Relaxed point defects in Mo2P2O11 (Pnma)

Each is one defect in a periodic cell, named by the atoms that it adds and removes. Nearby atoms may have rearranged, and its site needn't be the most stable one. Unless it was free, the lattice is the bulk crystal's, which may come from another functional.

P in place of one O atom (Mo16O87P17, charge +1, atomic moments summing to 1.9 μB), loosely relaxed in r2SCAN:
120
Lattice="0 6.315 -10.6208 0 -6.315 -10.6208 -12.6814 0 0" pbc="T T T"
O -11.423 1.364 -18.939
O -0.905 -0.484 -18.702
O -6.718 -0.389 -18.444
Mo -6.539 1.584 -18.266
P -0.448 -1.636 -17.837
O -11.656 -1.28 -17.382
O -8.121 1.597 -17.121
O -5.388 1.596 -17.083
O -4.085 -1.519 -17.01
O -0.893 1.575 -16.917
O -1.283 -1.826 -16.608
O -9.874 -2.693 -16.412
O -9.799 -0.232 -16.218
P -10.714 -1.457 -16.112
Mo -9.362 1.622 -15.83
P -1.86 1.577 -15.755
Mo -3.125 -1.61 -15.661
O -2.784 2.774 -15.709
O -2.687 0.324 -15.633
O -6.907 -1.525 -15.144
O -11.518 -1.492 -14.873
O -11.217 1.709 -14.936
O -8.425 1.58 -14.478
O -0.992 1.694 -14.46
O -4.264 -1.59 -14.357
O -1.429 -1.476 -13.911
P -12.233 1.699 -13.811
Mo -6.347 -1.555 -13.574
O -6.068 -3.513 -13.483
O -5.836 0.351 -13.501
O -5.841 2.789 -13.495
O -12.276 -3.41 -13.103
Mo -12.661 -1.477 -12.979
O -12.169 0.431 -12.986
O -12.223 2.897 -12.892
P -5.834 -4.754 -12.644
O -7.786 -1.454 -12.636
P -5.909 1.568 -12.595
O -7.755 4.626 -12.604
O -10.535 4.765 -12.272
O -10.592 -1.562 -12.236
O -7.357 1.559 -11.992
O -4.513 -4.744 -11.926
O -5.211 -1.572 -11.709
O -2.047 1.561 -11.673
O -5.178 4.736 -11.718
O -6.92 -4.803 -11.516
O -4.904 1.576 -11.489
O -0.541 -1.521 -11.409
O -9.069 -5.971 -11.165
O -1.966 -5.122 -11.249
O -9.025 -3.514 -11.232
O -0.305 5.568 -11.248
Mo -9.433 -1.6 -10.954
O -9.221 2.792 -10.976
O -9.215 0.35 -10.937
Mo -9.436 4.734 -10.922
P -8.33 1.573 -10.752
P -0.622 -5.633 -10.746
P -8.282 -4.745 -10.73
P -4.347 -1.546 -10.511
P -4.389 4.668 -10.467
O -3.466 -2.789 -10.368
O -3.427 -0.348 -10.365
Mo -3.111 1.581 -10.401
O -3.391 3.515 -10.394
Mo -3.631 -4.711 -10.078
O -3.65 5.94 -10.132
O -7.629 -1.572 -9.854
O -12.127 1.538 -9.798
O -7.716 4.707 -9.773
O -10.395 -1.751 -9.607
O -10.47 4.846 -9.628
O -7.546 1.608 -9.504
O -7.949 -4.722 -9.284
O -5.216 -1.523 -9.195
O -5.314 4.398 -9.224
O -5.16 -4.672 -9.135
O -2.062 1.562 -9.019
O -2.504 -4.692 -8.755
P -6.709 -1.554 -8.673
O -4.941 1.594 -8.646
P -6.744 4.656 -8.628
Mo -0.403 -4.859 -8.258
O -0.624 -2.843 -8.246
Mo -12.674 1.526 -8.224
O -0.362 -0.404 -8.132
O -0.358 3.455 -8.104
O -6.813 -2.767 -7.784
O -6.832 -0.331 -7.782
Mo -6.354 1.575 -7.67
O -6.905 3.479 -7.681
P -0.387 -1.679 -7.311
O -11.212 1.544 -7.306
O -11.591 -1.888 -6.753
O -8.426 1.566 -6.826
O -4.187 -1.627 -6.46
O -1.175 1.544 -6.364
O -1.311 -1.588 -6.126
O -5.754 1.551 -6.113
O -9.995 -0.309 -5.65
Mo -9.635 1.664 -5.613
O -9.684 -2.773 -5.532
P -10.696 -1.63 -5.48
Mo -3.175 -1.611 -5.15
P -2.037 1.554 -5.165
O -2.896 0.306 -5.008
O -2.961 2.747 -4.98
O -11.5 1.835 -4.667
O -6.914 -1.652 -4.506
O -11.572 -1.698 -4.269
O -8.769 1.652 -4.193
O -4.254 -1.634 -3.8
O -1.157 1.566 -3.84
P -12.326 1.728 -3.433
O -1.356 -1.458 -3.171
Mo -6.331 -1.616 -2.943
O -6.019 0.337 -2.901
O -12.001 0.503 -2.596
Mo -12.494 -1.418 -2.495

P in place of one O atom (Mo16O87P17, charge +3, atomic moments summing to 1.8 μB), loosely relaxed in r2SCAN:
120
Lattice="0 6.315 -10.6208 0 -6.315 -10.6208 -12.6814 0 0" pbc="T T T"
O -0.869 -0.471 -18.692
O -6.533 -0.303 -18.511
Mo -6.679 1.619 -18.189
P -0.422 -1.643 -17.829
O -11.626 -1.29 -17.376
O -8.114 1.564 -17.067
O -5.406 1.653 -17.132
O -4.052 -1.513 -17.033
O -0.869 1.565 -16.873
O -1.26 -1.814 -16.603
O -9.839 -2.692 -16.389
O -9.795 -0.236 -16.174
P -10.708 -1.479 -16.094
O -2.82 2.777 -15.797
Mo -3.122 -1.627 -15.664
Mo -9.451 1.604 -15.717
P -1.892 1.591 -15.743
O -2.672 0.32 -15.598
O -6.926 -1.506 -15.126
O -11.517 -1.507 -14.858
O -11.277 1.674 -14.921
O -4.282 -1.598 -14.386
O -8.534 1.566 -14.36
O -1.042 1.792 -14.437
O -1.433 -1.541 -13.898
P -12.298 1.67 -13.79
Mo -6.357 -1.529 -13.559
O -5.829 0.37 -13.491
O -5.9 2.806 -13.474
O -6.107 -3.498 -13.432
O -12.261 -3.471 -13.096
Mo -12.67 -1.538 -12.965
O -12.254 0.417 -12.97
O -12.173 2.908 -12.912
P -5.874 -4.774 -12.663
O -7.788 -1.41 -12.613
P -5.911 1.581 -12.576
O -7.64 4.718 -12.408
O -10.491 4.76 -12.306
O -10.597 -1.543 -12.219
O -4.568 -4.769 -11.891
O -7.35 1.53 -11.948
O -4.919 4.794 -11.902
O -5.18 -1.557 -11.729
O -2.059 1.588 -11.659
O -6.994 -4.957 -11.577
O -4.89 1.616 -11.484
O -1.925 -5.219 -11.404
O -0.549 -1.589 -11.399
O -0.242 5.497 -11.271
O -8.986 -3.494 -11.219
O -9.188 -5.945 -11.032
Mo -9.432 -1.577 -10.94
O -9.216 0.371 -10.864
O -9.193 2.82 -10.947
Mo -9.49 4.739 -10.86
P -0.719 -5.792 -10.733
P -8.3 -4.751 -10.724
P -8.316 1.589 -10.707
P -4.314 -1.555 -10.535
P -4.357 4.678 -10.543
O -3.423 -2.817 -10.442
Mo -3.107 1.592 -10.375
O -3.417 -0.355 -10.338
O -3.364 3.55 -10.323
Mo -3.688 -4.696 -10.092
O -3.703 5.978 -10.065
O -7.612 -1.554 -9.842
O -12.111 1.546 -9.804
O -10.64 4.786 -9.669
O -10.384 -1.768 -9.594
O -7.924 4.782 -9.55
O -7.528 1.662 -9.461
O -5.481 4.39 -9.487
O -7.876 -4.709 -9.288
O -5.126 -4.538 -9.169
O -5.186 -1.64 -9.22
O -2.04 1.563 -9.017
O -2.452 -4.694 -8.836
P -6.669 -1.548 -8.688
O -4.892 1.629 -8.654
P -6.748 4.691 -8.629
O -11.482 -4.896 -8.329
Mo -0.454 -4.842 -8.184
O -0.675 -2.845 -8.206
Mo -12.647 1.533 -8.229
O -0.342 -0.405 -8.141
O -0.339 3.464 -8.114
O -6.813 -2.78 -7.787
O -6.725 -0.33 -7.795
Mo -6.299 1.603 -7.669
O -6.785 3.549 -7.638
P -0.392 -1.66 -7.303
O -11.183 1.55 -7.315
O -11.589 -1.907 -6.765
O -8.371 1.58 -6.817
O -4.152 -1.595 -6.634
O -1.169 1.541 -6.386
O -1.286 -1.563 -6.094
O -5.697 1.564 -6.117
O -9.962 -0.332 -5.683
Mo -9.602 1.665 -5.628
O -9.716 -2.817 -5.504
P -10.679 -1.63 -5.521
Mo -3.22 -1.599 -5.267
P -2.033 1.54 -5.189
O -2.904 0.296 -5.034
O -2.948 2.74 -4.991
O -11.48 1.815 -4.687
O -7.12 -1.653 -4.405
O -11.569 -1.667 -4.289
O -8.759 1.618 -4.197
O -4.369 -1.656 -3.986
O -1.148 1.532 -3.865
P -12.321 1.702 -3.468
O -1.293 -1.518 -3.113
O -5.979 0.351 -2.972
Mo -6.352 -1.597 -2.928
O -11.989 0.441 -2.663
Mo -12.401 -1.455 -2.536

P in place of one O atom (Mo16O87P17, charge +5), loosely relaxed in r2SCAN:
120
Lattice="0 6.315 -10.6208 0 -6.315 -10.6208 -12.6814 0 0" pbc="T T T"
O -0.51 -0.323 -18.707
Mo -6.113 1.484 -18.551
O -6.793 -0.346 -18.446
P -0.354 -1.571 -17.812
O -10.934 1.736 -17.442
O -11.538 -1.406 -17.289
O -4.072 -1.518 -17.052
O -5.453 1.506 -17.022
O -1.079 1.549 -16.996
O -1.279 -1.585 -16.65
O -8.209 2.155 -16.526
O -9.767 -2.707 -16.165
O -9.752 -0.258 -16.06
Mo -9.955 1.573 -16.103
P -10.698 -1.545 -15.965
P -1.926 1.571 -15.752
Mo -3.175 -1.584 -15.659
O -2.805 0.365 -15.551
O -2.749 2.831 -15.603
O -7.059 -1.604 -15.195
O -11.525 -1.455 -14.759
O -11.117 1.61 -14.642
O -0.925 1.574 -14.541
O -4.383 -1.606 -14.422
O -1.466 -1.537 -13.868
P -12.348 1.624 -13.651
O -6.113 -3.621 -13.603
Mo -6.459 -1.64 -13.645
Mo -6.238 4.55 -13.556
O -6.039 0.295 -13.54
O -5.808 2.715 -13.452
O -12.297 -3.46 -13.012
O -12.342 2.901 -12.883
P -6.118 -4.886 -12.807
Mo -0.078 -1.58 -12.85
O -12.296 0.388 -12.816
Mo -0.136 4.859 -12.824
O -7.865 -1.619 -12.658
O -7.683 4.596 -12.712
P -6.018 1.451 -12.571
O -2.23 -4.818 -12.052
O -10.705 -1.593 -12.076
O -7.49 1.639 -12.057
O -10.716 4.74 -12.053
O -7.429 -5.061 -12.001
O -5.169 4.701 -11.887
O -4.961 -4.911 -11.801
O -5.263 -1.629 -11.795
O -2.216 1.572 -11.801
O -5.046 1.411 -11.45
O -0.717 -1.636 -11.316
O -0.722 4.889 -11.267
O -9.163 -3.577 -11.068
O -9.194 0.293 -10.902
O -9.295 2.759 -10.864
O -9.291 -6.029 -10.776
Mo -3.307 -4.809 -10.814
Mo -9.495 -1.641 -10.848
P -8.376 -4.823 -10.742
P -8.371 1.554 -10.725
Mo -9.661 4.67 -10.688
O -3.516 -2.943 -10.628
P -4.353 -1.628 -10.639
P -4.36 4.675 -10.611
O -3.447 5.909 -10.576
O -3.391 -0.477 -10.46
Mo -3.149 1.48 -10.433
O -3.557 3.437 -10.375
O -7.603 -1.695 -9.847
O -7.772 4.657 -9.763
O -11.985 1.611 -9.695
O -7.534 -4.731 -9.512
O -7.486 1.567 -9.54
O -11.968 -4.742 -9.428
O -10.384 -1.725 -9.449
O -10.677 4.664 -9.385
O -5.311 4.865 -9.397
O -2.045 -4.765 -9.342
O -5.146 -1.683 -9.281
O -1.995 1.517 -9.164
O -4.766 -4.855 -8.979
P -6.623 -1.648 -8.731
O -4.844 1.473 -8.697
P -6.724 4.703 -8.696
Mo -0.563 -4.747 -8.373
Mo -12.617 1.597 -8.158
O -0.509 -2.841 -8.068
O -0.262 -0.381 -8.096
O -0.383 3.534 -8.09
O -6.634 -2.912 -7.82
O -6.718 -0.439 -7.82
Mo -6.28 1.521 -7.758
O -6.634 3.488 -7.808
P -0.307 -1.588 -7.203
O -11.231 1.647 -7.142
O -8.395 1.593 -6.836
O -11.518 -1.799 -6.609
O -3.943 -1.602 -6.575
O -1.237 1.555 -6.441
O -5.731 1.495 -6.187
O -1.245 -1.522 -6.04
P -8.071 -2.459 -5.839
O -9.861 -0.296 -5.55
Mo -9.483 1.666 -5.508
P -10.799 -1.43 -5.258
P -2.002 1.584 -5.177
O -9.774 -2.654 -5.079
Mo -3.121 -1.558 -5.141
O -2.882 0.345 -4.958
O -2.885 2.804 -4.967
O -7.133 -2.166 -4.653
O -11.249 1.623 -4.33
O -8.459 1.601 -4.206
O -11.72 -1.412 -4.129
O -4.441 -1.641 -3.975
O -1.043 1.582 -3.936
P -12.305 1.617 -3.274
O -1.557 -1.508 -3.173
O -6.046 0.182 -3.077
O -12.297 0.421 -2.325

P in place of one O atom (Mo16O87P17, charge +7), loosely relaxed in r2SCAN:
120
Lattice="0 6.315 -10.6208 0 -6.315 -10.6208 -12.6814 0 0" pbc="T T T"
O -12.659 -0.289 -18.495
O -6.86 -0.3 -18.42
Mo -6.289 1.563 -18.224
O -11.044 1.841 -17.942
P -0.205 -1.552 -17.665
O -8.403 1.691 -17.361
O -4.318 -1.553 -17.009
O -1.574 -1.536 -17.028
O -1.117 1.575 -16.975
O -5.661 1.461 -16.691
O -9.766 -0.308 -16.647
Mo -9.948 1.686 -16.645
O -11.913 -1.53 -16.369
P -10.344 -1.604 -16.174
Mo -3.143 -1.557 -15.861
P -1.994 1.602 -15.772
O -2.888 0.344 -15.684
O -2.882 2.81 -15.602
O -6.675 -1.673 -15.368
O -11.392 1.516 -15.219
O -10.102 -1.733 -14.619
O -1.112 1.521 -14.472
O -4.263 -1.53 -14.337
O -1.385 -1.566 -14.085
P -12.292 1.582 -13.998
Mo -6.035 -1.648 -13.846
O -9.186 0.525 -13.821
O -6.054 0.366 -13.661
O -6.174 2.811 -13.608
O -5.962 -3.493 -13.5
P -9.287 -0.892 -13.485
O -12.133 0.27 -13.194
O -12.071 -3.329 -13.138
O -7.958 -1.561 -13.053
O -12.162 2.81 -13.141
Mo -0.114 -1.545 -12.96
Mo -12.668 4.793 -13.025
P -5.672 1.602 -12.944
P -6.023 -4.726 -12.599
O -7.783 4.887 -12.603
O -10.237 -1.335 -12.269
O -10.559 4.845 -12.27
O -7.48 -4.717 -12.028
O -5.235 -1.504 -11.795
O -2.238 -4.682 -11.682
O -4.978 1.592 -11.666
O -5.207 4.7 -11.749
O -2.222 1.435 -11.582
O -5.042 -4.685 -11.468
O -0.83 -1.544 -11.468
O -0.497 4.772 -11.443
O -9.149 2.789 -11.219
O -9.216 -3.426 -10.859
Mo -9.473 4.838 -10.946
O -9.268 -5.861 -10.803
P -8.32 -4.698 -10.69
O -9.328 0.374 -10.636
Mo -9.497 -1.627 -10.495
P -4.476 -1.56 -10.511
P -8.603 1.656 -10.458
P -4.392 4.714 -10.518
Mo -3.312 -4.722 -10.439
O -3.56 -2.804 -10.367
O -3.549 6.017 -10.396
O -3.465 3.526 -10.323
Mo -3.148 1.591 -10.215
O -3.692 -0.326 -10.119
O -12.175 -4.759 -9.763
O -7.708 4.73 -9.814
O -12.014 1.621 -9.707
O -7.368 1.678 -9.695
O -10.469 4.581 -9.651
O -7.477 -4.562 -9.496
O -10.829 -1.68 -9.545
O -5.532 -1.833 -9.378
O -8.012 -1.578 -9.331
O -5.269 4.768 -9.211
O -2.055 -4.83 -9.004
O -1.979 1.658 -8.971
O -4.881 1.723 -8.677
P -6.748 4.765 -8.666
O -4.899 -4.723 -8.616
P -6.722 -1.601 -8.428
Mo -0.343 -4.722 -8.347
O -0.407 -2.832 -8.118
O -0.428 -0.366 -8.148
Mo -12.581 1.542 -8.143
O -12.63 3.544 -7.869
O -6.833 3.54 -7.755
O -6.59 -0.286 -7.735
Mo -6.241 1.683 -7.609
O -6.757 -2.792 -7.515
P -0.326 -1.565 -7.223
O -11.141 1.325 -7.224
O -8.302 1.47 -6.992
O -11.5 -1.589 -6.735
O -4.04 -1.471 -6.405
O -1.149 1.613 -6.384
O -9.825 3.477 -6.206
O -1.271 -1.594 -6.078
O -5.585 1.722 -6.092
Mo -9.469 1.539 -5.699
O -9.697 -0.374 -5.535
O -9.8 -2.816 -5.442
P -10.664 -1.538 -5.389
P -1.951 1.629 -5.142
O -2.888 2.87 -5.076
Mo -3.135 -1.536 -5.021
O -2.782 0.396 -4.856
O -7.011 -1.449 -4.525
O -11.248 1.685 -4.502
O -8.519 1.854 -4.379
O -11.569 -1.472 -4.235
O -1.024 1.847 -3.893
O -4.347 -1.595 -3.78
P -12.224 1.683 -3.367
O -1.453 -1.569 -3.297
Mo -6.385 -1.462 -2.99
O -5.882 0.414 -2.902
O -12.241 0.461 -2.473

P in place of one O atom (Mo16O87P17, charge -1), loosely relaxed in r2SCAN:
120
Lattice="0 6.315 -10.6208 0 -6.315 -10.6208 -12.6814 0 0" pbc="T T T"
O -0.512 -0.376 -18.761
O -6.783 -0.353 -18.351
Mo -6.347 1.578 -18.286
P -0.444 -1.6 -17.908
O -11.163 1.581 -17.814
O -8.385 1.578 -17.589
O -11.648 -1.708 -17.372
O -4.178 -1.551 -16.964
O -1.165 1.582 -16.876
O -1.389 -1.61 -16.735
O -5.742 1.578 -16.73
O -9.842 -0.378 -16.382
Mo -9.619 1.579 -16.356
O -9.811 -2.811 -16.243
P -10.711 -1.585 -16.118
P -1.998 1.579 -15.675
Mo -3.161 -1.569 -15.65
O -2.896 0.354 -15.506
O -2.897 2.804 -15.502
O -6.919 -1.568 -15.122
O -11.393 1.579 -15.087
O -8.703 1.574 -14.952
O -11.514 -1.539 -14.877
O -1.127 1.577 -14.356
O -4.268 -1.583 -14.311
O -1.4 -1.568 -13.944
P -12.293 1.579 -13.911
Mo -6.315 -1.583 -13.567
O -5.863 -3.508 -13.546
O -5.866 0.347 -13.497
O -5.86 2.809 -13.501
O -12.17 -3.5 -13.113
Mo -12.634 -1.573 -13.007
O -12.187 0.347 -13.015
O -12.188 2.811 -13.016
Mo -12.633 4.731 -13.007
P -5.917 -4.735 -12.651
O -7.734 -1.583 -12.583
P -5.958 1.579 -12.618
O -7.735 4.732 -12.584
O -10.557 -1.598 -12.229
O -10.556 4.753 -12.228
O -7.385 -4.727 -12.087
O -7.432 1.586 -12.072
O -5.198 -1.611 -11.674
O -2.155 1.577 -11.676
O -5.197 4.764 -11.674
O -2.103 -4.737 -11.624
O -4.933 -4.737 -11.534
O -4.999 1.579 -11.469
O -0.509 -1.634 -11.433
O -0.509 4.793 -11.433
O -9.145 -5.965 -10.962
O -9.153 -3.511 -10.954
Mo -9.469 -1.583 -10.888
O -9.21 0.356 -10.939
O -9.215 2.8 -10.932
Mo -9.469 4.74 -10.886
P -8.268 -4.736 -10.787
P -8.327 1.579 -10.772
P -4.352 -1.589 -10.464
P -4.352 4.744 -10.464
Mo -3.194 1.577 -10.383
Mo -3.153 -4.737 -10.332
O -3.466 -2.803 -10.267
O -3.473 -0.357 -10.325
O -3.472 3.512 -10.324
O -3.466 5.958 -10.268
P -11.915 -4.74 -10.159
O -7.681 -1.572 -9.754
O -12.17 1.578 -9.805
O -7.681 4.726 -9.753
O -7.428 -4.737 -9.577
O -10.496 -1.609 -9.581
O -7.484 1.577 -9.559
O -10.495 4.773 -9.578
O -5.244 -1.552 -9.162
O -5.243 4.707 -9.162
O -2.033 -4.739 -9.032
O -2.136 1.576 -9.022
O -4.913 -4.737 -8.637
P -6.716 -1.575 -8.613
O -4.941 1.577 -8.643
P -6.715 4.731 -8.612
Mo -12.663 -4.735 -8.202
O -0.567 -0.321 -8.166
Mo -0.058 1.579 -8.236
O -0.571 3.478 -8.17
O -0.514 -2.782 -8.147
O -6.784 -2.806 -7.73
O -6.808 -0.349 -7.721
Mo -6.368 1.578 -7.674
O -6.807 3.504 -7.72
P -0.443 -1.563 -7.289
O -11.303 1.58 -7.286
O -8.424 1.579 -6.896
O -11.647 -1.461 -6.752
O -1.197 1.581 -6.351
O -4.176 -1.607 -6.344
O -1.387 -1.551 -6.115
O -5.766 1.577 -6.116
O -9.836 -2.779 -5.753
O -9.813 -0.346 -5.626
Mo -9.536 1.579 -5.564
P -10.71 -1.573 -5.497
P -2.027 1.58 -5.13
Mo -3.161 -1.589 -5.028
O -2.91 0.357 -4.944
O -2.912 2.8 -4.942
O -6.919 -1.591 -4.5
O -11.371 1.579 -4.536
O -11.514 -1.617 -4.256
O -8.537 1.577 -4.236
O -1.106 1.579 -3.847
O -4.267 -1.571 -3.689
P -12.295 1.579 -3.359
O -1.4 -1.588 -3.323
Mo -6.315 -1.577 -2.946
O -5.87 0.349 -2.921
O -12.169 0.342 -2.492

P in place of one O atom (Mo16O87P17, charge +2, atomic moments summing to 0.9 μB), loosely relaxed in r2SCAN:
120
Lattice="0 6.315 -10.6208 0 -6.315 -10.6208 -12.6814 0 0" pbc="T T T"
O -0.897 -0.459 -18.702
O -6.73 -0.363 -18.453
Mo -6.669 1.591 -18.208
P -0.445 -1.628 -17.836
O -11.655 -1.273 -17.385
O -5.363 1.599 -17.196
O -4.093 -1.518 -17.005
O -8.084 1.585 -17.029
O -0.896 1.589 -16.875
O -1.29 -1.793 -16.613
O -9.877 -2.695 -16.415
O -9.799 -0.235 -16.209
P -10.717 -1.462 -16.11
Mo -3.134 -1.607 -15.656
Mo -9.422 1.62 -15.738
P -1.892 1.591 -15.726
O -2.799 2.797 -15.71
O -2.714 0.338 -15.633
O -6.914 -1.526 -15.15
O -11.285 1.696 -14.959
O -11.526 -1.502 -14.874
O -4.27 -1.582 -14.353
O -8.536 1.582 -14.358
O -1.038 1.693 -14.422
O -1.431 -1.485 -13.908
P -12.269 1.679 -13.801
Mo -6.351 -1.554 -13.582
O -6.053 -3.515 -13.5
O -5.849 0.351 -13.502
O -5.837 2.788 -13.488
O -12.259 -3.421 -13.092
Mo -12.666 -1.497 -12.974
O -12.177 0.42 -12.978
O -12.207 2.892 -12.905
P -5.837 -4.761 -12.672
O -7.787 -1.466 -12.639
P -5.91 1.564 -12.59
O -7.762 4.618 -12.607
O -10.593 -1.56 -12.227
O -10.547 4.764 -12.24
O -4.505 -4.773 -11.955
O -7.353 1.568 -11.98
O -5.206 -1.581 -11.714
O -2.053 1.541 -11.663
O -5.177 4.752 -11.722
O -6.903 -4.792 -11.523
O -4.901 1.56 -11.487
O -1.876 -5.102 -11.394
O -0.549 -1.537 -11.406
O -9.046 -5.976 -11.158
O -9.02 -3.518 -11.221
O -0.302 5.51 -11.22
Mo -9.43 -1.596 -10.95
O -9.218 2.793 -10.954
O -9.208 0.35 -10.926
Mo -9.421 4.73 -10.909
P -0.697 -5.745 -10.729
P -8.266 -4.744 -10.742
P -8.323 1.573 -10.739
P -4.337 -1.568 -10.521
P -4.367 4.668 -10.49
O -3.456 -2.83 -10.412
Mo -3.118 1.563 -10.394
O -3.382 3.516 -10.403
O -3.417 -0.378 -10.348
O -3.586 5.953 -10.201
Mo -3.666 -4.726 -10.116
O -7.611 -1.574 -9.864
O -12.129 1.549 -9.794
O -7.674 4.706 -9.792
O -10.385 -1.754 -9.6
O -10.434 4.858 -9.6
O -7.533 1.608 -9.495
O -7.913 -4.725 -9.291
O -5.137 -4.661 -9.221
O -5.196 -1.607 -9.197
O -5.263 4.492 -9.211
O -2.067 1.564 -9.018
O -2.478 -4.709 -8.82
P -6.695 -1.566 -8.683
O -4.919 1.606 -8.659
P -6.718 4.672 -8.637
O -11.477 -4.889 -8.303
Mo -0.45 -4.833 -8.185
O -0.688 -2.833 -8.203
Mo -12.676 1.538 -8.221
O -0.378 -0.394 -8.133
O -0.369 3.473 -8.113
O -6.835 -2.782 -7.79
O -6.784 -0.341 -7.796
Mo -6.334 1.575 -7.681
O -6.856 3.494 -7.694
P -0.407 -1.652 -7.292
O -11.217 1.557 -7.305
O -11.605 -1.88 -6.76
O -8.41 1.576 -6.842
O -4.191 -1.598 -6.47
O -1.174 1.556 -6.365
O -1.307 -1.552 -6.089
O -5.738 1.551 -6.124
O -9.973 -0.315 -5.684
Mo -9.617 1.666 -5.626
O -9.707 -2.786 -5.535
P -10.69 -1.621 -5.503
Mo -3.19 -1.583 -5.153
P -2.027 1.566 -5.159
O -2.896 0.324 -4.994
O -2.948 2.761 -4.974
O -11.471 1.798 -4.645
O -6.933 -1.672 -4.515
O -11.564 -1.657 -4.278
O -8.742 1.648 -4.213
O -4.271 -1.621 -3.806
O -1.141 1.573 -3.842
P -12.313 1.716 -3.422
O -1.344 -1.474 -3.143
Mo -6.345 -1.627 -2.957
O -6.032 0.33 -2.919
O -12.016 0.495 -2.561
Mo -12.464 -1.438 -2.525

P in place of one O atom (Mo16O87P17, charge +4, atomic moments summing to 0.9 μB), loosely relaxed in r2SCAN:
120
Lattice="0 6.315 -10.6208 0 -6.315 -10.6208 -12.6814 0 0" pbc="T T T"
O -0.528 -0.338 -18.716
Mo -6.114 1.486 -18.539
O -6.794 -0.349 -18.437
P -0.356 -1.562 -17.814
O -10.943 1.725 -17.469
O -11.542 -1.394 -17.287
O -4.066 -1.517 -17.051
O -5.445 1.508 -17.012
O -1.086 1.555 -17.002
O -1.277 -1.592 -16.645
O -8.202 2.148 -16.562
O -9.781 -2.706 -16.168
O -9.745 -0.259 -16.067
Mo -9.959 1.595 -16.128
P -10.694 -1.524 -15.966
P -1.918 1.573 -15.751
Mo -3.169 -1.58 -15.657
O -2.74 2.831 -15.582
O -2.797 0.366 -15.545
O -7.046 -1.615 -15.18
O -11.526 -1.456 -14.758
O -11.102 1.596 -14.624
O -0.911 1.565 -14.546
O -4.374 -1.605 -14.421
O -1.468 -1.538 -13.866
P -12.331 1.615 -13.657
O -6.118 -3.616 -13.593
Mo -6.457 -1.646 -13.623
O -6.037 0.281 -13.539
O -5.817 2.696 -13.486
Mo -6.254 4.562 -13.516
O -12.301 -3.464 -13.014
Mo -0.074 -1.579 -12.855
O -12.344 2.893 -12.882
P -6.109 -4.883 -12.793
O -12.304 0.386 -12.806
Mo -0.13 4.848 -12.827
O -7.715 4.609 -12.699
O -7.872 -1.621 -12.645
P -6.009 1.457 -12.591
O -2.216 -4.821 -12.083
O -10.701 -1.595 -12.081
O -7.485 1.629 -12.065
O -10.711 4.737 -12.065
O -7.438 -5.047 -12
O -5.191 4.675 -11.862
O -4.974 -4.901 -11.783
O -5.257 -1.624 -11.795
O -2.217 1.578 -11.818
O -5.044 1.411 -11.462
O -0.703 -1.635 -11.318
O -0.709 4.874 -11.267
O -9.172 -3.577 -11.059
Mo -9.49 -1.64 -10.852
O -9.192 0.295 -10.903
O -9.287 2.758 -10.876
O -9.294 -6.028 -10.783
Mo -3.273 -4.819 -10.83
P -8.376 -4.823 -10.741
P -8.362 1.553 -10.738
Mo -9.65 4.67 -10.702
O -3.48 -2.914 -10.587
P -4.335 -1.643 -10.643
P -4.358 4.672 -10.6
O -3.436 5.879 -10.561
O -3.398 -0.46 -10.47
Mo -3.149 1.478 -10.448
O -3.571 3.418 -10.369
O -7.605 -1.694 -9.849
O -7.771 4.66 -9.759
O -11.981 1.616 -9.69
O -7.55 -4.734 -9.502
O -10.38 -1.715 -9.453
O -7.483 1.57 -9.547
O -2.012 -4.769 -9.355
O -11.955 -4.734 -9.443
O -10.667 4.655 -9.4
O -5.309 4.85 -9.377
O -5.147 -1.66 -9.286
O -1.993 1.52 -9.175
O -4.773 -4.863 -8.965
P -6.617 -1.643 -8.738
O -4.85 1.475 -8.69
P -6.724 4.704 -8.689
Mo -0.547 -4.741 -8.382
Mo -12.625 1.602 -8.155
O -0.527 -2.817 -8.08
O -0.267 -0.366 -8.092
O -0.379 3.529 -8.078
O -6.629 -2.906 -7.827
O -6.727 -0.435 -7.826
Mo -6.287 1.521 -7.755
O -6.649 3.485 -7.801
P -0.323 -1.583 -7.208
O -11.24 1.646 -7.13
O -8.405 1.593 -6.842
O -11.528 -1.789 -6.615
O -3.96 -1.615 -6.554
O -1.254 1.555 -6.444
O -5.741 1.494 -6.182
O -1.253 -1.507 -6.039
P -8.05 -2.462 -5.843
O -9.869 -0.292 -5.55
Mo -9.493 1.673 -5.512
P -10.803 -1.432 -5.267
P -2.011 1.58 -5.175
O -9.784 -2.659 -5.102
Mo -3.13 -1.562 -5.124
O -2.895 0.349 -4.95
O -2.884 2.805 -4.957
O -7.142 -2.16 -4.657
O -11.251 1.621 -4.326
O -8.468 1.61 -4.211
O -11.719 -1.421 -4.132
O -4.43 -1.639 -3.95
O -1.04 1.572 -3.942
P -12.308 1.612 -3.273
O -1.554 -1.511 -3.17
O -6.051 0.199 -3.075
O -12.294 0.415 -2.326
